Relaxed structures: Nb12Pd3In

One point defect at a time was put into Nb12Pd3In: Nb vacancy (site 5 of 5); Pd vacancy (site 2 of 2). The perfect cell has 32 atoms. Its lattice was held, and the atoms relaxed.

A neutral Nb vacancy (site 5 of 5) in Nb12Pd3In (Pmmm), 32-atom cell, relaxed in r2SCAN:
31
Lattice="5.1926 -5.195 0 -5.1926 -5.195 0 0 5.195 -10.456" pbc="T T T"
Nb -3.905 -0.003 -10.455
Nb -1.288 -0.003 -10.455
Pd 2.596 -2.595 -10.414
Nb 1.303 0.017 -10.426
Nb 3.89 0.017 -10.426
Nb -0.019 -2.625 -9.173
Nb 0.019 2.57 -9.173
Pd 0.022 -5.177 -7.859
Nb -2.596 -1.347 -7.949
Nb 2.596 -1.206 -7.859
Pd -0.022 0.018 -7.859
Nb -2.596 1.29 -7.86
Nb 0.038 -2.591 -6.624
Nb -0.038 2.604 -6.624
In -2.596 -2.634 -5.298
In 2.596 -2.59 -5.25
Nb -1.237 -5.216 -5.223
Nb 1.274 -5.2 -5.208
Nb -1.274 -0.005 -5.208
Nb 1.237 -0.021 -5.223
Nb -0.003 -7.785 -3.853
Nb 0.003 -2.59 -3.853
Nb -2.596 -6.467 -2.619
Nb 2.596 -6.492 -2.57
Pd 0.004 -5.184 -2.569
Nb -2.596 -3.906 -2.559
Nb 2.596 -3.908 -2.617
Pd -0.004 0.011 -2.569
Nb 0.032 -7.785 -1.253
Nb -0.032 -2.59 -1.253
Pd 2.596 -2.617 -0.056

A neutral Nb vacancy (site 5 of 5) in Nb12Pd3In (Pmmm), 32-atom cell, relaxed in PBEsol:
31
Lattice="5.1539 -5.1534 0 -5.1539 -5.1534 0 0 5.1534 -10.36" pbc="T T T"
Pd 2.577 -2.57 -10.314
Nb 1.292 0.017 -10.333
Nb 3.862 0.017 -10.333
Nb -0.023 -2.605 -9.084
Nb 0.023 2.548 -9.084
Nb -2.577 -1.335 -7.887
Pd 0.019 -5.138 -7.782
Nb 2.577 -1.179 -7.788
Pd -0.019 0.016 -7.782
Nb -2.577 1.282 -7.787
Nb 0.04 -2.568 -6.554
Nb -0.04 2.585 -6.554
In -2.577 -2.614 -5.263
Nb -1.227 -5.171 -5.17
Nb 1.261 -5.159 -5.163
In 2.577 -2.568 -5.197
Nb -1.261 -0.005 -5.163
Nb 1.227 -0.018 -5.17
Nb 0.004 -7.725 -3.824
Nb -0.004 -2.572 -3.824
Nb -2.577 -6.416 -2.579
Nb 2.577 -6.438 -2.55
Pd 0.007 -5.146 -2.554
Nb 2.577 -3.881 -2.585
Pd -0.007 0.008 -2.554
Nb -2.577 -3.876 -2.54
Nb 0.033 -7.723 -1.251
Nb -0.033 -2.57 -1.251
Nb -3.874 -5.157 0
Nb -1.279 -5.157 0
Pd 2.577 -2.605 -0.045

A neutral Pd vacancy (site 2 of 2) in Nb12Pd3In (Pmmm), 32-atom cell, relaxed in r2SCAN:
{"group": "Fmm2", "cell": {"a": 10.385, "b": 10.39, "c": 20.912}, "sites": [["In", "8b", 0.25, 0.25, 0.2496], ["Nb", "8c", 0, 0.2468, 0.9405], ["Nb", "8c", 0, 0.247, 0.1832], ["Nb", "8c", 0, 0.2472, 0.816], ["Nb", "8c", 0, 0.2478, 0.5609], ["Nb", "8d", 0.1212, 0, 0.7531], ["Nb", "8d", 0.1213, 0, 0.249], ["Nb", "8d", 0.1243, 0, 0.4994], ["Nb", "8d", 0.1256, 0, 0.998], ["Nb", "16e", 0.241, 0.1244, 0.8763], ["Nb", "16e", 0.2497, 0.124, 0.1235], ["Pd", "4a", 0, 0, 0.1215], ["Pd", "4a", 0, 0, 0.3762], ["Pd", "4a", 0, 0, 0.6253], ["Pd", "8b", 0.25, 0.25, 0.001]]}

A neutral Pd vacancy (site 2 of 2) in Nb12Pd3In (Pmmm), 32-atom cell, relaxed in PBEsol:
{"group": "Fmm2", "cell": {"a": 10.307, "b": 10.308, "c": 20.72}, "sites": [["In", "8b", 0.25, 0.25, 0.2504], ["Nb", "8c", 0, 0.121, 0.2468], ["Nb", "8c", 0, 0.1213, 0.7508], ["Nb", "8c", 0, 0.1245, 0.5003], ["Nb", "8c", 0, 0.1256, 0.0018], ["Nb", "8d", 0.2466, 0, 0.1842], ["Nb", "8d", 0.2472, 0, 0.8164], ["Nb", "8d", 0.2478, 0, 0.0599], ["Nb", "8d", 0.248, 0, 0.4389], ["Nb", "16e", 0.1237, 0.2497, 0.8768], ["Nb", "16e", 0.124, 0.2424, 0.1237], ["Pd", "4a", 0, 0, 0.3743], ["Pd", "4a", 0, 0, 0.6242], ["Pd", "4a", 0, 0, 0.8777], ["Pd", "8b", 0.25, 0.25, 0.4996]]}
